Relaxed structures: R-3m GaGeTe(0001) on Fd-3m C(110)

5 cells of GaGeTe(0001) on 8 of C(110), with [10-10] along [001]; the film is strained by +1.4% and −0.7% in the plane and +0.0% along its normal. The learned potential PET-MAD placed the film on the substrate, for up to three pairs of terminations. DFT then relaxed up to 6 Å on each side of the interface, with the rest of the substrate held and the rest of the film rigid, and the same atoms of each slab alone.

The interface (176 C, 20 Ga, 20 Ge, 16 H and 20 Te atoms), relaxed in r2SCAN+rVV10:
252
Lattice="0 7.1176 0 -10.0658 -3.5588 0 0 0 50.4" pbc="T T F"
H -7.551 -2.362 7.53
H -8.808 -0.309 7.53
H -6.292 -0.309 7.53
H -3.775 -0.309 7.53
H -1.259 -0.309 7.53
H -7.551 1.197 7.53
H -5.034 1.197 7.53
H -2.518 1.197 7.53
H -0.001 1.197 7.53
H -8.808 3.25 7.53
H -6.292 3.25 7.53
H -3.775 3.25 7.53
H -1.259 3.25 7.53
H -5.034 4.755 7.53
H -2.518 4.755 7.53
H -0.001 4.755 7.53
C -7.55 -1.761 8.441
C -5.033 -1.761 8.441
C -8.808 -0.909 8.442
C -6.291 -0.909 8.442
C -3.775 -0.909 8.442
C -7.55 1.797 8.441
C -5.033 1.797 8.441
C -2.517 1.797 8.441
C 0 1.797 8.441
C -8.808 2.65 8.442
C -6.291 2.65 8.442
C -3.775 2.65 8.442
C -1.258 2.65 8.442
C -2.517 5.356 8.441
C 0 5.356 8.441
C -1.258 6.209 8.442
C -8.808 0.003 9.67
C -6.292 0.003 9.67
C -3.775 0.003 9.67
C -1.259 0.003 9.67
C -7.55 0.886 9.67
C -5.033 0.886 9.67
C -2.517 0.886 9.67
C 0 0.886 9.67
C -8.808 3.561 9.67
C -6.292 3.561 9.67
C -3.775 3.561 9.67
C -1.259 3.561 9.67
C -7.55 4.444 9.67
C -5.033 4.444 9.67
C -2.517 4.444 9.67
C 0 4.444 9.67
C -7.549 -1.78 10.926
C -8.808 -0.89 10.926
C -6.292 -0.89 10.926
C -3.775 -0.89 10.926
C -7.549 1.778 10.926
C -5.033 1.778 10.926
C -2.516 1.778 10.926
C 0 1.778 10.926
C -8.808 2.669 10.926
C -6.292 2.669 10.926
C -3.775 2.669 10.926
C -1.259 2.669 10.926
C -5.033 5.337 10.926
C -2.516 5.337 10.926
C 0 5.337 10.926
C -1.259 6.228 10.926
C -7.549 -2.669 12.18
C -8.808 0 12.18
C -6.291 0 12.18
C -3.775 0 12.18
C -1.258 0 12.18
C -7.549 0.89 12.18
C -5.033 0.89 12.18
C -2.517 0.89 12.18
C 0 0.89 12.18
C -8.808 3.559 12.18
C -6.291 3.559 12.18
C -3.775 3.559 12.18
C -1.258 3.559 12.18
C -5.033 4.449 12.18
C -2.517 4.449 12.18
C 0 4.449 12.18
C -7.549 -1.779 13.439
C -5.033 -1.779 13.439
C -8.808 -0.89 13.439
C -6.291 -0.89 13.439
C -3.775 -0.89 13.439
C -7.549 1.779 13.439
C -5.033 1.779 13.439
C -2.517 1.779 13.439
C 0 1.779 13.439
C -8.808 2.669 13.439
C -6.291 2.669 13.439
C -3.775 2.669 13.439
C -1.258 2.669 13.439
C -2.517 5.338 13.439
C 0 5.338 13.439
C -1.258 6.228 13.439
C -7.549 -2.669 14.697
C -8.808 0 14.697
C -6.291 0 14.697
C -3.775 0 14.697
C -1.258 0 14.697
C -7.549 0.89 14.697
C -5.033 0.89 14.697
C -2.517 0.89 14.697
C 0 0.89 14.697
C -8.808 3.559 14.697
C -6.291 3.559 14.697
C -3.775 3.559 14.697
C -1.258 3.559 14.697
C -5.033 4.449 14.697
C -2.517 4.449 14.697
C 0 4.449 14.697
C -7.549 -1.779 15.955
C -5.033 -1.779 15.955
C -8.808 -0.89 15.955
C -6.291 -0.89 15.955
C -3.775 -0.89 15.955
C -7.549 1.779 15.955
C -5.033 1.779 15.955
C -2.517 1.779 15.955
C 0 1.779 15.955
C -8.808 2.669 15.955
C -6.291 2.669 15.955
C -3.775 2.669 15.955
C -1.258 2.669 15.955
C -2.517 5.338 15.955
C 0 5.338 15.955
C -1.258 6.228 15.955
C -7.549 -2.669 17.213
C -8.808 0 17.213
C -6.291 0 17.213
C -3.775 0 17.213
C -1.258 0 17.213
C -7.549 0.89 17.213
C -5.033 0.89 17.213
C -2.517 0.89 17.213
C 0 0.89 17.213
C -8.808 3.559 17.213
C -6.291 3.559 17.213
C -3.775 3.559 17.213
C -1.258 3.559 17.213
C -5.033 4.449 17.213
C -2.517 4.449 17.213
C 0 4.449 17.213
C -7.557 -1.779 18.468
C -5.037 -1.773 18.474
C -8.81 -0.889 18.464
C -6.299 -0.891 18.475
C -3.776 -0.891 18.475
C -7.544 1.784 18.472
C -5.036 1.776 18.471
C -2.523 1.785 18.472
C 0 1.78 18.47
C -8.806 2.666 18.472
C -6.287 2.671 18.469
C -3.782 2.67 18.468
C -1.259 2.667 18.474
C -2.517 5.341 18.467
C -0.003 5.342 18.468
C -1.261 6.228 18.463
C -8.814 0.03 19.744
C -1.26 0.028 19.744
C -7.555 0.882 19.747
C -2.517 0.882 19.746
C -0.003 0.873 19.741
C -8.811 3.562 19.743
C -3.777 3.592 19.748
C -1.261 3.564 19.744
C -7.556 4.426 19.744
C -2.516 4.429 19.742
C -0.005 4.434 19.74
C -6.295 0.01 19.753
C -3.775 0.009 19.754
C -5.035 0.858 19.755
C -6.294 3.59 19.752
C -5.036 4.452 19.752
C -8.81 -0.964 20.85
C -1.265 6.152 20.85
C -10.045 -1.713 20.909
C -7.579 -1.713 20.901
C -5.039 -1.698 20.944
C -6.329 -0.955 20.93
C -3.747 -0.959 20.931
C -7.531 1.854 20.921
C -5.037 1.859 20.883
C -2.546 1.858 20.916
C -8.826 2.604 20.937
C -6.276 2.59 20.866
C -3.8 2.594 20.863
C -1.254 2.603 20.937
C -2.495 5.402 20.903
C -0.03 5.406 20.906
Te -9.043 -3.107 22.841
Te -1.064 4.003 22.842
Te -7.012 0.477 22.922
Te -3.111 0.474 22.912
Te -5.06 4.086 22.987
Ga -1.016 6.414 24.14
Ga -9.099 -0.707 24.151
Ga -7.119 2.82 24.233
Ga -3.002 2.822 24.226
Ga -5.06 -0.74 24.295
Ge -9.08 -0.726 26.627
Ge -1.033 6.392 26.62
Ge -5.057 -0.722 26.707
Ge -7.066 2.834 26.671
Ge -3.048 2.835 26.667
Ge -7.072 -1.924 27.454
Ge -9.085 1.634 27.454
Ge -5.059 1.634 27.454
Ge -1.032 1.635 27.454
Ge -3.046 5.193 27.454
Ga -7.073 -1.925 29.88
Ga -9.086 1.633 29.88
Ga -5.06 1.633 29.88
Ga -1.034 1.633 29.88
Ga -3.047 5.192 29.88
Te -9.086 -3.125 31.134
Te -7.073 0.434 31.134
Te -3.047 0.434 31.134
Te -5.06 3.993 31.134
Te -1.034 3.993 31.134
Te -7.071 -1.898 34.714
Te -9.084 1.66 34.714
Te -5.058 1.66 34.714
Te -1.031 1.66 34.714
Te -3.045 5.219 34.714
Ga -9.084 -3.098 35.969
Ga -7.071 0.461 35.969
Ga -3.045 0.461 35.969
Ga -5.058 4.02 35.969
Ga -1.031 4.02 35.969
Ge -9.085 -3.099 38.396
Ge -7.072 0.46 38.396
Ge -3.046 0.46 38.396
Ge -5.059 4.019 38.396
Ge -1.032 4.019 38.396
Ge -9.084 -0.739 39.201
Ge -5.058 -0.739 39.201
Ge -7.071 2.82 39.201
Ge -3.045 2.82 39.201
Ge -1.032 6.379 39.201
Ga -9.078 -0.751 41.625
Ga -5.052 -0.751 41.625
Ga -7.065 2.808 41.625
Ga -3.038 2.808 41.625
Ga -1.025 6.367 41.625
Te -7.064 -1.952 42.874
Te -9.077 1.607 42.874
Te -5.05 1.607 42.874
Te -1.024 1.607 42.874
Te -3.037 5.166 42.874

The strained slab of R-3m GaGeTe(0001) alone (20 Ga, 20 Ge and 20 Te atoms), relaxed in r2SCAN+rVV10:
60
Lattice="0 7.1176 0 -10.0658 -3.5588 0 0 0 33.6" pbc="T T F"
Te -9.079 -2.873 6.862
Te -7.066 0.685 6.861
Te -3.04 0.685 6.861
Te -5.053 4.244 6.861
Te -1.026 4.244 6.861
Ga -9.079 -0.515 8.112
Ga -5.053 -0.515 8.112
Ga -7.066 3.044 8.112
Ga -3.04 3.043 8.112
Ga -1.027 6.602 8.112
Ge -9.079 -0.53 10.539
Ge -5.053 -0.529 10.539
Ge -7.066 3.029 10.539
Ge -3.039 3.029 10.539
Ge -1.026 6.588 10.539
Ge -7.068 -1.729 11.331
Ge -9.081 1.83 11.331
Ge -5.055 1.83 11.331
Ge -1.028 1.83 11.331
Ge -3.041 5.388 11.331
Ga -7.069 -1.73 13.757
Ga -9.082 1.828 13.757
Ga -5.056 1.829 13.757
Ga -1.03 1.829 13.757
Ga -3.043 5.387 13.757
Te -9.082 -2.93 15.012
Te -7.069 0.629 15.012
Te -3.043 0.629 15.012
Te -5.056 4.188 15.012
Te -1.03 4.188 15.012
Te -7.067 -1.703 18.591
Te -9.08 1.856 18.591
Te -5.053 1.855 18.591
Te -1.027 1.855 18.591
Te -3.04 5.414 18.591
Ga -9.08 -2.903 19.846
Ga -7.067 0.656 19.846
Ga -3.04 0.656 19.846
Ga -5.053 4.215 19.846
Ga -1.027 4.215 19.846
Ge -9.081 -2.903 22.273
Ge -7.068 0.655 22.273
Ge -3.041 0.655 22.273
Ge -5.055 4.214 22.273
Ge -1.028 4.214 22.273
Ge -9.08 -0.544 23.079
Ge -5.054 -0.544 23.079
Ge -7.067 3.015 23.079
Ge -3.041 3.015 23.079
Ge -1.028 6.574 23.079
Ga -9.074 -0.556 25.503
Ga -5.048 -0.556 25.503
Ga -7.061 3.003 25.503
Ga -3.034 3.003 25.503
Ga -1.021 6.562 25.503
Te -7.059 -1.757 26.751
Te -9.073 1.802 26.751
Te -5.046 1.802 26.751
Te -1.02 1.802 26.751
Te -3.033 5.361 26.751
